Relaxed surfaces of WCoNi2 (I4/mmm)

Miller indices refer to the conventional cell with roughly a = 3.6 Å, c = 7.2 Å. A slab's termination, or an adsorbate's site, needn't be the most stable one. Unless it was free, the lattice is the bulk crystal's, which may come from another functional.

A (112) slab (20 Co, 40 Ni and 20 W atoms), relaxed in r2SCAN:
80
Lattice="4.9943 0 0 0 17.8996 0 0 0 23.0287" pbc="T T F"
Co 0 3.096 7.282
Co 0 7.576 7.29
Co 0 12.046 7.282
Co 0 16.526 7.29
Ni 1.234 0.858 7.404
Ni 3.76 0.858 7.404
Ni 1.226 5.337 7.391
Ni 3.768 5.337 7.391
Ni 1.234 9.808 7.404
Ni 3.76 9.808 7.404
Ni 1.226 14.287 7.391
Ni 3.768 14.287 7.391
W 2.497 3.063 7.477
W 2.497 7.539 7.491
W 2.497 12.013 7.477
W 2.497 16.489 7.491
W 0 1.704 9.384
Co 2.497 1.697 9.432
W 0 6.178 9.384
Co 2.497 6.168 9.426
Co 2.497 10.647 9.432
W 0 10.654 9.384
W 0 15.128 9.384
Co 2.497 15.118 9.426
Ni 1.25 3.927 9.455
Ni 3.744 3.927 9.455
Ni 1.25 8.399 9.464
Ni 3.745 8.399 9.464
Ni 1.25 12.877 9.455
Ni 3.744 12.877 9.455
Ni 1.25 17.349 9.464
Ni 3.745 17.349 9.464
Co 0 0.296 11.515
W 2.497 0.297 11.522
Ni 1.238 2.532 11.514
Ni 3.756 2.532 11.514
Co 0 4.768 11.514
W 2.497 4.767 11.507
Ni 1.239 7.007 11.514
Ni 3.756 7.007 11.514
Co 0 9.245 11.515
W 2.497 9.247 11.522
Ni 1.238 11.482 11.514
Ni 3.756 11.482 11.514
Co 0 13.718 11.514
W 2.497 13.716 11.507
Ni 1.239 15.956 11.514
Ni 3.756 15.956 11.514
Ni 1.25 1.136 13.574
Ni 3.744 1.136 13.574
W 0 3.359 13.645
Co 2.497 3.366 13.597
Ni 1.25 5.614 13.564
Ni 3.745 5.614 13.564
W 0 7.835 13.645
Co 2.497 7.845 13.603
Ni 1.25 10.086 13.574
Ni 3.744 10.086 13.574
W 0 12.309 13.645
Co 2.497 12.316 13.597
Ni 1.25 14.564 13.564
Ni 3.745 14.564 13.564
W 0 16.785 13.645
Co 2.497 16.795 13.603
W 2.497 6.474 15.538
W 2.497 15.424 15.538
W 2.497 2 15.552
Ni 1.234 4.205 15.625
Ni 3.76 4.205 15.625
Ni 1.226 8.676 15.637
Ni 3.768 8.676 15.637
W 2.497 10.95 15.552
Ni 1.234 13.155 15.625
Ni 3.76 13.155 15.625
Ni 1.226 17.626 15.637
Ni 3.768 17.626 15.637
Co 0 1.967 15.747
Co 0 6.438 15.738
Co 0 10.917 15.747
Co 0 15.387 15.738

A (001) slab (8 Co, 16 Ni and 8 W atoms), relaxed in r2SCAN with the first 16 atoms held:
32
Lattice="4.9943 0 0 0 4.9943 0 0 0 27.7367" pbc="T T F"
Ni 1.249 1.249 11.083
Ni 3.746 1.249 11.083
Ni 1.249 3.746 11.083
Ni 3.746 3.746 11.083
Co 0 0 12.94
W 2.497 0 12.94
W 0 2.497 12.94
Co 2.497 2.497 12.94
Ni 1.249 1.249 14.797
Ni 3.746 1.249 14.797
Ni 1.249 3.746 14.797
Ni 3.746 3.746 14.797
W 0 0 16.653
Co 2.497 0 16.653
Co 0 2.497 16.653
W 2.497 2.497 16.653
Ni 1.249 1.249 7.495
Ni 3.746 1.249 7.495
Ni 1.249 3.746 7.495
Ni 3.746 3.746 7.495
W 0 0 9.24
Co 2.497 0 9.153
Co 0 2.497 9.153
W 2.497 2.497 9.24
Ni 1.249 1.249 18.521
Ni 3.746 1.249 18.521
Ni 1.249 3.746 18.521
Ni 3.746 3.746 18.521
Co 0 0 20.252
Co 2.497 2.497 20.252
W 2.497 0 20.398
W 0 2.497 20.398

A (111) slab (24 Co, 48 Ni and 24 W atoms), relaxed in r2SCAN:
96
Lattice="4.9943 0 0 0 15.6705 0 0 0 28.9417" pbc="T T F"
Ni 1.255 7.555 7.499
Ni 3.74 7.555 7.499
Co 2.497 5.472 7.941
Co 0 13.193 7.929
W 0 5.455 8.133
W 2.497 13.146 8.165
Ni 1.219 11.082 8.549
Ni 3.776 11.082 8.549
Ni 1.275 3.329 8.577
Ni 3.719 3.329 8.577
Co 0 8.949 9.036
Co 2.497 1.191 9.051
W 2.497 8.955 9.195
W 0 1.197 9.257
Ni 1.246 14.699 9.605
Ni 3.748 14.699 9.605
Ni 1.244 6.788 9.817
Ni 3.75 6.788 9.817
W 0 12.506 10.238
W 2.497 4.642 10.305
Co 2.497 12.455 10.316
Co 0 4.628 10.353
Ni 1.242 10.337 10.936
Ni 3.752 10.337 10.936
Ni 1.247 2.502 10.951
Ni 3.748 2.502 10.951
W 2.497 0.331 11.419
Co 0 0.346 11.489
W 0 8.2 11.474
Co 2.497 8.189 11.524
Ni 1.251 6.01 12.133
Ni 3.743 6.01 12.133
Ni 1.245 13.853 12.062
Ni 3.75 13.853 12.062
Co 2.497 3.865 12.723
Co 0 11.699 12.677
W 2.497 11.681 12.728
W 0 3.848 12.755
Ni 1.253 1.685 13.288
Ni 3.741 1.685 13.288
Ni 1.248 9.527 13.284
Ni 3.746 9.527 13.284
Co 2.497 15.219 13.846
Co 0 7.383 13.882
W 2.497 7.366 13.913
W 0 15.205 13.879
Ni 1.247 13.056 14.448
Ni 3.747 13.056 14.448
Ni 1.25 5.214 14.494
Ni 3.745 5.214 14.494
W 0 10.905 15.029
Co 0 3.051 15.095
W 2.497 3.065 15.063
Co 2.497 10.888 15.06
Ni 1.244 0.915 15.654
Ni 3.75 0.915 15.654
Ni 1.249 8.744 15.657
Ni 3.746 8.744 15.657
W 0 6.59 16.214
Co 0 14.406 16.219
W 2.497 14.423 16.187
Co 2.497 6.572 16.264
Ni 1.246 12.26 16.809
Ni 3.748 12.26 16.809
Ni 1.252 4.418 16.879
Ni 3.742 4.418 16.879
Co 0 10.082 17.418
W 0 2.269 17.522
Co 2.497 2.254 17.453
W 2.497 10.071 17.468
Ni 1.25 0.099 17.991
Ni 3.744 0.099 17.991
Ni 1.255 7.934 18.006
Ni 3.74 7.934 18.006
Co 0 5.815 18.625
W 0 13.629 18.637
Co 2.497 13.643 18.589
W 2.497 5.765 18.703
Ni 1.253 11.483 19.125
Ni 3.741 11.483 19.125
Ni 1.251 3.572 19.336
Ni 3.743 3.572 19.336
W 2.497 1.404 19.684
W 0 9.316 19.747
Co 0 1.411 19.892
Co 2.497 9.322 19.906
Ni 1.279 7.188 20.393
Ni 3.716 7.188 20.393
Ni 1.222 14.942 20.365
Ni 3.772 14.942 20.365
W 0 5.124 20.776
W 2.497 12.816 20.809
Co 2.497 5.076 21.011
Co 0 12.8 21.002
Ni 1.243 10.717 21.443
Ni 3.752 10.717 21.443

A (101) slab (16 Co, 32 Ni and 16 W atoms), relaxed in r2SCAN:
64
Lattice="7.0631 0 0 0 8.2236 0 0 0 27.4972" pbc="T T F"
Co 1.76 6.165 7.378
Co 5.292 6.165 7.378
Ni 1.763 3.63 8.218
Ni 5.295 3.63 8.218
Ni 3.525 7.7 8.299
Ni 7.056 7.7 8.299
W 1.766 1.094 8.946
W 5.298 1.094 8.946
W 3.527 5.23 8.863
W 7.058 5.23 8.863
Ni 0.002 2.777 9.712
Ni 3.534 2.777 9.712
Ni 1.758 6.916 9.831
Ni 5.29 6.916 9.831
Co 0.004 0.384 10.535
Co 3.535 0.384 10.535
Co 1.765 4.458 10.542
Co 5.297 4.458 10.542
Ni 1.766 2.012 11.314
Ni 5.298 2.012 11.314
Ni 3.528 6.114 11.353
Ni 7.06 6.114 11.353
W 3.53 3.677 12.147
W 7.061 3.677 12.147
W 1.766 7.795 12.174
W 5.298 7.795 12.174
Ni 0.001 1.242 12.942
Ni 3.532 1.242 12.942
Ni 1.765 5.358 12.954
Ni 5.297 5.358 12.954
Co 1.766 2.922 13.739
Co 5.298 2.922 13.739
Co -0.001 7.021 13.758
Co 3.531 7.021 13.758
Ni 0.001 4.584 14.543
Ni 3.532 4.584 14.543
Ni 1.765 0.477 14.555
Ni 5.296 0.477 14.555
W 3.531 2.148 15.323
W 7.062 2.148 15.323
W 1.768 6.265 15.35
W 5.299 6.265 15.35
Ni 1.769 3.828 16.144
Ni 5.301 3.828 16.144
Ni 0 7.931 16.183
Ni 3.531 7.931 16.183
Co 1.762 1.336 16.962
Co 5.294 1.336 16.962
Co 0 5.485 16.956
Co 3.532 5.485 16.956
Ni 0.007 3.026 17.666
Ni 3.539 3.026 17.666
Ni 1.763 7.166 17.785
Ni 5.295 7.166 17.785
W 0 0.625 18.551
W 3.531 0.625 18.551
W 1.771 4.713 18.634
W 5.302 4.713 18.634
Ni 1.773 2.243 19.198
Ni 5.304 2.243 19.198
Ni 0.002 6.313 19.28
Ni 3.534 6.313 19.28
Co 0.005 3.777 20.119
Co 3.537 3.777 20.119
